Relaxed structures: I4/mmm NbGa3(112) on P63/mcm Ti5Si3(10-10)

3 cells of NbGa3(112) on 2 of Ti5Si3(10-10), with [1-10] along [0001]; the film is strained by −2.8% and −4.5% in the plane and +1.9% along its normal. The learned potential PET-MAD placed the film on the substrate, for up to three pairs of terminations. DFT then relaxed up to 6 Å on each side of the interface, with the rest of the substrate held and the rest of the film rigid, and the same atoms of each slab alone.

The interface (54 Ga, 18 Nb, 24 Si and 40 Ti atoms), relaxed in r2SCAN+rVV10:
136
Lattice="5.1035 0 0 0 14.8799 0 0 0 38.4" pbc="T T F"
Si 1.265 2.916 6.554
Si 3.837 4.53 6.554
Si 1.265 10.356 6.554
Si 3.837 11.97 6.554
Ti 3.82 1.917 6.657
Ti 1.281 5.529 6.656
Ti 3.82 9.357 6.657
Ti 1.281 12.969 6.656
Ti 1.275 0.944 8.136
Ti 3.829 6.496 8.137
Ti 1.275 8.384 8.136
Ti 3.829 13.936 8.137
Ti 0 3.72 8.705
Ti 2.552 3.721 8.698
Ti 0 11.16 8.705
Ti 2.552 11.161 8.698
Si 3.826 1.449 9.087
Si 1.276 5.991 9.086
Si 3.826 8.889 9.087
Si 1.276 13.431 9.086
Si 1.278 2.254 10.462
Si 3.828 5.185 10.464
Si 1.278 9.694 10.462
Si 3.828 12.625 10.464
Ti 0 0 10.855
Ti 2.552 0 10.854
Ti 0 7.44 10.855
Ti 2.552 7.44 10.854
Ti 3.828 2.79 11.371
Ti 1.276 4.65 11.371
Ti 3.828 10.23 11.371
Ti 1.276 12.09 11.371
Si 3.829 0.799 12.999
Ti 1.277 1.873 12.992
Ti 3.829 5.571 12.986
Si 1.278 6.631 12.996
Si 3.828 8.234 12.996
Ti 1.277 9.302 12.977
Ti 3.829 13.01 12.988
Si 1.277 14.089 12.991
Ti 1.277 12.069 14.523
Ti 3.829 2.775 14.618
Ti 1.278 4.64 14.59
Ti 3.827 10.226 14.587
Ti 0.003 0.002 15.159
Ti 2.553 0.003 15.159
Ti 0.001 7.431 15.156
Ti 2.556 7.434 15.157
Si 1.277 2.279 15.513
Si 3.829 5.141 15.491
Si 1.273 9.73 15.477
Si 3.828 12.596 15.494
Si 1.279 13.377 16.849
Si 1.281 5.947 16.916
Si 3.832 1.453 16.965
Si 3.836 8.856 17.015
Ti 2.57 3.684 17.327
Ti 5.091 3.685 17.328
Ti 2.576 11.142 17.309
Ti 5.082 11.147 17.315
Ti 1.28 0.902 17.7
Ti 3.833 6.361 17.733
Ti 1.283 8.448 17.664
Ti 3.83 13.889 17.754
Ga 1.288 12.23 19.459
Nb 3.837 2.178 19.64
Ga 1.285 2.623 19.654
Ga 2.604 4.879 19.787
Ga 5.082 4.883 19.787
Ga 1.292 7.171 19.799
Ga 0.02 9.789 19.791
Ga 2.564 9.788 19.785
Ga 0.039 14.636 19.911
Ga 2.53 14.638 19.913
Nb 3.839 12.185 20.032
Nb 3.843 7.356 20.109
Ga 3.84 0.912 22.066
Nb 1.288 1.025 22.132
Ga 0.016 3.446 22.126
Ga 2.562 3.445 22.125
Ga 3.841 5.845 22.196
Nb 1.29 5.938 22.204
Ga 0.038 8.443 22.228
Ga 2.54 8.444 22.226
Ga 3.84 10.783 22.172
Ga 0.022 13.357 22.204
Ga 2.555 13.357 22.205
Nb 1.288 10.928 22.26
Ga 0.007 2.132 24.5
Ga 2.571 2.132 24.5
Ga 1.289 4.602 24.508
Nb 3.841 4.601 24.509
Ga 0.008 7.094 24.528
Ga 2.571 7.095 24.528
Ga 1.289 9.577 24.526
Ga 0.006 12.064 24.529
Ga 2.573 12.064 24.529
Ga 1.289 14.533 24.47
Nb 3.841 14.563 24.51
Nb 3.841 9.576 24.554
Ga 0.019 0.805 26.838
Ga 2.562 0.805 26.838
Nb 1.289 3.286 26.839
Ga 3.84 3.289 26.839
Ga 0.019 5.765 26.838
Ga 2.562 5.765 26.838
Nb 1.289 8.246 26.839
Ga 3.84 8.249 26.839
Ga 0.019 10.725 26.838
Ga 2.562 10.725 26.838
Nb 1.289 13.206 26.839
Ga 3.84 13.209 26.839
Nb 3.842 1.934 29.14
Nb 3.842 6.894 29.14
Nb 3.842 11.854 29.14
Ga 1.291 2.068 29.172
Ga 2.588 4.444 29.179
Ga 5.098 4.444 29.176
Ga 1.291 7.029 29.172
Ga 2.588 9.404 29.179
Ga 5.098 9.404 29.176
Ga 1.291 11.989 29.172
Ga 2.588 14.364 29.179
Ga 5.098 14.364 29.176
Nb 1.292 0.618 31.316
Nb 1.292 5.578 31.316
Nb 1.292 10.538 31.316
Ga 0.043 3.09 31.519
Ga 2.542 3.083 31.521
Ga 0.043 8.05 31.519
Ga 2.542 8.043 31.521
Ga 0.043 13.01 31.519
Ga 2.542 13.003 31.521
Ga 3.842 0.65 31.955
Ga 3.842 5.61 31.955
Ga 3.842 10.57 31.955

The strained slab of I4/mmm NbGa3(112) alone (54 Ga and 18 Nb atoms), relaxed in r2SCAN+rVV10:
72
Lattice="5.1035 0 0 0 14.8799 0 0 0 25.6" pbc="T T F"
Ga 1.303 2.255 6.572
Ga 1.303 7.215 6.572
Ga 1.303 12.175 6.572
Ga 2.6 4.802 6.949
Ga 2.6 9.762 6.95
Ga 2.6 14.722 6.95
Ga 0.005 4.802 6.95
Ga 0.005 9.762 6.95
Ga 0.005 14.722 6.95
Nb 3.854 2.295 7.128
Nb 3.854 7.255 7.129
Nb 3.854 12.215 7.128
Ga 3.854 0.864 9.287
Nb 1.302 1.005 9.314
Ga 0.04 3.45 9.284
Ga 2.563 3.449 9.283
Ga 3.854 5.824 9.287
Nb 1.302 5.965 9.314
Ga 0.04 8.41 9.284
Ga 2.563 8.409 9.283
Ga 3.854 10.784 9.287
Nb 1.302 10.925 9.314
Ga 0.04 13.37 9.284
Ga 2.563 13.369 9.283
Ga 0.018 2.139 11.621
Ga 2.584 2.139 11.621
Ga 1.301 4.597 11.599
Ga 0.018 7.099 11.621
Ga 2.584 7.099 11.621
Ga 1.301 9.557 11.599
Ga 0.018 12.059 11.621
Ga 2.584 12.059 11.621
Ga 1.301 14.517 11.599
Nb 3.853 4.623 11.662
Nb 3.853 9.584 11.662
Nb 3.853 14.543 11.662
Ga 0.03 0.809 13.952
Ga 2.573 0.809 13.952
Nb 1.3 3.29 13.952
Ga 3.851 3.293 13.953
Ga 0.03 5.769 13.952
Ga 2.573 5.769 13.952
Nb 1.3 8.25 13.952
Ga 3.851 8.253 13.953
Ga 0.03 10.729 13.952
Ga 2.573 10.729 13.952
Nb 1.3 13.21 13.952
Ga 3.851 13.213 13.953
Nb 3.853 1.938 16.253
Ga 1.302 2.072 16.285
Ga 0.005 4.448 16.29
Ga 2.599 4.448 16.293
Nb 3.853 6.898 16.253
Ga 1.302 7.033 16.285
Ga 0.005 9.408 16.29
Ga 2.599 9.408 16.293
Nb 3.853 11.858 16.253
Ga 1.302 11.993 16.285
Ga 0.005 14.368 16.29
Ga 2.599 14.368 16.293
Nb 1.302 0.622 18.43
Nb 1.302 5.582 18.43
Nb 1.302 10.542 18.43
Ga 0.053 3.094 18.633
Ga 2.553 3.087 18.635
Ga 2.553 8.047 18.635
Ga 0.053 8.054 18.633
Ga 0.053 13.014 18.633
Ga 2.553 13.007 18.635
Ga 3.852 0.654 19.068
Ga 3.852 5.614 19.068
Ga 3.852 10.574 19.068

The interface (54 Ga, 18 Nb, 24 Si and 40 Ti atoms), relaxed in r2SCAN+rVV10:
136
Lattice="5.1035 0 0 0 14.8799 0 0 0 40.32" pbc="T T F"
Si 1.276 2.251 7.446
Si 3.826 5.204 7.445
Si 1.276 9.691 7.446
Si 3.826 12.644 7.445
Ti 0 0.006 7.814
Ti 2.55 0.009 7.817
Ti 0 7.446 7.814
Ti 2.55 7.449 7.817
Ti 3.833 2.777 8.304
Ti 1.278 4.681 8.288
Ti 3.833 10.217 8.304
Ti 1.278 12.121 8.288
Si 3.83 0.818 9.949
Si 1.274 6.625 9.947
Si 3.83 8.258 9.949
Si 1.274 14.065 9.947
Ti 1.277 1.898 9.984
Ti 3.825 5.544 9.984
Ti 1.277 9.338 9.984
Ti 3.825 12.984 9.984
Ti 3.826 2.793 11.563
Ti 1.274 4.647 11.561
Ti 3.826 10.233 11.563
Ti 1.274 12.087 11.561
Ti 0.001 0 12.091
Ti 2.552 0.001 12.09
Ti 0.001 7.44 12.091
Ti 2.552 7.441 12.09
Si 1.276 2.261 12.472
Si 3.828 5.179 12.472
Si 1.276 9.701 12.472
Si 3.828 12.619 12.472
Si 3.828 1.459 13.862
Si 1.276 5.981 13.862
Si 3.828 8.899 13.862
Si 1.276 13.421 13.862
Ti 0.004 3.716 14.24
Ti 5.101 11.16 14.223
Ti 2.553 3.723 14.266
Ti 2.551 11.157 14.272
Ti 1.27 0.931 14.777
Ti 3.831 6.507 14.785
Ti 1.269 8.376 14.779
Ti 3.836 13.94 14.769
Ti 3.799 9.287 16.349
Ti 3.789 1.839 16.372
Si 1.234 2.912 16.399
Si 3.87 4.517 16.401
Ti 1.294 5.587 16.353
Si 1.202 10.366 16.395
Si 3.909 11.954 16.386
Ti 1.339 13.031 16.357
Ti 3.852 13.894 18.021
Ti 1.253 1.023 18.124
Ti 3.859 6.396 18.118
Ti 1.234 8.47 18.069
Ti 2.572 3.692 18.508
Ti 2.536 11.203 18.465
Ti 0.017 3.714 18.58
Ti 5.087 11.163 18.631
Si 3.756 1.397 18.823
Si 1.366 6.004 18.808
Si 3.725 8.882 18.81
Si 1.339 13.487 18.791
Ga 5.081 14.838 20.515
Ga 3.801 12.453 20.646
Ga 1.272 2.451 20.67
Ga 5.001 5.164 20.806
Ga 0.049 9.732 20.774
Nb 2.529 0 20.88
Ga 1.295 7.481 20.882
Ga 3.799 2.611 20.951
Nb 2.472 4.98 21.012
Ga 3.776 7.425 20.954
Nb 2.573 9.882 20.994
Ga 1.248 12.272 20.954
Ga 1.248 1.15 23.125
Ga 2.553 13.494 23.13
Nb 5.101 13.569 23.128
Ga 3.823 1.129 23.179
Ga 2.507 3.553 23.202
Nb 5.069 3.649 23.178
Ga 1.236 6.118 23.25
Ga 2.526 8.558 23.244
Nb 5.075 8.596 23.235
Ga 3.836 11.092 23.162
Ga 3.795 6.101 23.3
Ga 1.262 11.052 23.259
Nb 2.537 2.281 25.524
Ga 5.089 2.288 25.498
Ga 1.26 4.766 25.54
Ga 5.08 7.273 25.548
Ga 3.806 9.755 25.524
Nb 2.534 12.216 25.52
Ga 5.085 12.249 25.504
Ga 1.267 14.699 25.49
Ga 3.804 14.692 25.515
Ga 3.803 4.761 25.551
Nb 2.528 7.251 25.558
Ga 1.263 9.739 25.558
Ga 2.533 0.958 27.848
Nb 5.085 0.955 27.847
Ga 1.255 3.434 27.847
Ga 3.815 3.434 27.847
Ga 2.533 5.918 27.848
Nb 5.085 5.915 27.847
Ga 1.255 8.394 27.847
Ga 3.815 8.394 27.847
Ga 2.533 10.878 27.848
Nb 5.085 10.875 27.847
Ga 1.255 13.354 27.847
Ga 3.815 13.354 27.847
Nb 2.535 4.563 30.148
Nb 2.535 9.523 30.148
Nb 2.535 14.483 30.148
Ga 1.281 2.113 30.188
Ga 3.79 2.113 30.185
Ga 5.087 4.698 30.18
Ga 1.281 7.073 30.188
Ga 3.79 7.073 30.185
Ga 5.087 9.658 30.18
Ga 1.281 12.033 30.188
Ga 3.79 12.033 30.185
Ga 5.087 14.618 30.18
Nb 5.088 3.248 32.325
Nb 5.088 8.208 32.325
Nb 5.088 13.168 32.325
Ga 1.235 0.752 32.53
Ga 3.839 0.759 32.528
Ga 1.235 5.712 32.53
Ga 3.839 5.719 32.528
Ga 1.235 10.672 32.53
Ga 3.839 10.679 32.528
Ga 2.534 3.28 32.963
Ga 2.534 8.24 32.963
Ga 2.534 13.2 32.963

The interface (54 Ga, 18 Nb, 24 Si and 40 Ti atoms), relaxed in r2SCAN+rVV10:
136
Lattice="5.1035 0 0 0 14.8799 0 0 0 38.4" pbc="T T F"
Ti 1.276 1.011 6.535
Ti 3.826 6.434 6.535
Ti 1.276 8.451 6.535
Ti 3.826 13.874 6.535
Ti 0.002 3.72 6.963
Ti 2.549 3.722 6.961
Ti 0.002 11.16 6.963
Ti 2.549 11.162 6.961
Si 3.829 1.453 7.179
Si 1.275 5.988 7.184
Si 3.829 8.893 7.179
Si 1.275 13.428 7.184
Si 1.278 2.285 8.726
Si 3.829 5.155 8.725
Si 1.278 9.725 8.726
Si 3.829 12.595 8.725
Ti 0 0.001 9.023
Ti 2.552 0 9.021
Ti 0 7.441 9.023
Ti 2.552 7.44 9.021
Ti 3.828 2.781 9.607
Ti 1.276 4.658 9.607
Ti 3.828 10.221 9.607
Ti 1.276 12.098 9.607
Si 3.828 0.802 11.193
Ti 1.276 1.86 11.193
Ti 3.828 5.58 11.193
Si 1.276 6.638 11.193
Si 3.828 8.242 11.193
Ti 1.276 9.3 11.193
Ti 3.828 13.02 11.193
Si 1.276 14.078 11.193
Ti 3.834 2.766 12.827
Ti 1.292 4.621 12.764
Ti 3.801 10.258 12.766
Ti 1.285 12.101 12.804
Ti 2.543 7.431 13.307
Ti 5.092 7.44 13.289
Ti 0.005 0.002 13.369
Ti 2.555 14.875 13.377
Si 3.865 5.164 13.695
Si 1.238 9.714 13.679
Si 1.282 2.251 13.75
Si 3.852 12.627 13.756
Si 1.226 5.972 15.008
Si 3.817 8.903 15.02
Si 1.237 13.393 15.124
Si 3.843 1.451 15.173
Ti 2.592 3.762 15.475
Ti 2.527 11.14 15.453
Ti 0.029 3.727 15.561
Ti 5.083 11.129 15.556
Ti 3.754 6.529 15.912
Ti 1.25 8.355 15.886
Ti 1.28 0.855 16.094
Ti 3.793 13.915 16.157
Ti 1.123 5.535 17.454
Ti 3.753 9.114 17.514
Ti 4.123 2.23 17.636
Si 1.578 2.834 17.589
Si 1.32 10.285 17.578
Ti 1.319 12.892 17.602
Si 3.596 4.749 17.73
Si 3.719 11.753 17.674
Ga 4.937 0.073 18.534
Ga 1.235 8.017 18.56
Nb 2.237 0.965 19.53
Ga 4.833 6.063 19.699
Ga 4.946 10.442 19.686
Ga 3.398 13.376 19.725
Ga 0.881 3.533 19.83
Ga 3.476 3.414 19.931
Nb 2.357 10.899 19.918
Nb 2.285 5.905 19.973
Ga 3.477 8.351 20.063
Ga 0.888 13.281 20.122
Ga 0.932 2.085 22.036
Ga 3.528 2.063 22.123
Ga 0.901 7.157 22.061
Ga 2.165 9.448 22.112
Ga 3.539 12.064 22.132
Ga 2.25 14.571 22.053
Ga 2.242 4.534 22.184
Nb 4.796 4.607 22.167
Nb 4.801 14.532 22.212
Ga 3.487 7.067 22.26
Nb 4.734 9.619 22.302
Ga 0.985 12 22.285
Ga 0.965 0.804 24.477
Ga 3.503 0.795 24.503
Ga 4.792 3.244 24.456
Nb 2.238 3.267 24.493
Ga 3.5 5.742 24.536
Ga 0.963 5.77 24.461
Nb 2.231 8.248 24.535
Ga 4.784 8.206 24.509
Ga 0.954 10.713 24.549
Ga 3.493 10.735 24.503
Nb 2.233 13.221 24.501
Ga 4.784 13.2 24.486
Nb 4.781 1.95 26.825
Ga 2.229 1.953 26.826
Ga 0.951 4.429 26.825
Ga 3.511 4.429 26.824
Ga 2.229 6.913 26.826
Nb 4.781 6.91 26.825
Ga 0.951 9.389 26.825
Ga 3.511 9.389 26.824
Ga 2.229 11.873 26.826
Nb 4.781 11.87 26.825
Ga 0.951 14.349 26.825
Ga 3.511 14.349 26.824
Nb 2.231 0.598 29.126
Nb 2.231 5.558 29.126
Nb 2.231 10.518 29.126
Ga 4.783 0.732 29.158
Ga 0.977 3.108 29.166
Ga 3.486 3.108 29.163
Ga 4.783 5.692 29.158
Ga 0.977 8.068 29.166
Ga 3.486 8.068 29.163
Ga 4.783 10.652 29.158
Ga 0.977 13.028 29.166
Ga 3.486 13.028 29.163
Nb 4.784 4.242 31.302
Nb 4.784 9.202 31.302
Nb 4.784 14.162 31.302
Ga 0.931 1.746 31.508
Ga 3.535 1.754 31.506
Ga 0.931 6.706 31.508
Ga 3.535 6.714 31.506
Ga 0.931 11.666 31.508
Ga 3.535 11.674 31.506
Ga 2.23 4.274 31.941
Ga 2.23 9.234 31.941
Ga 2.23 14.194 31.941
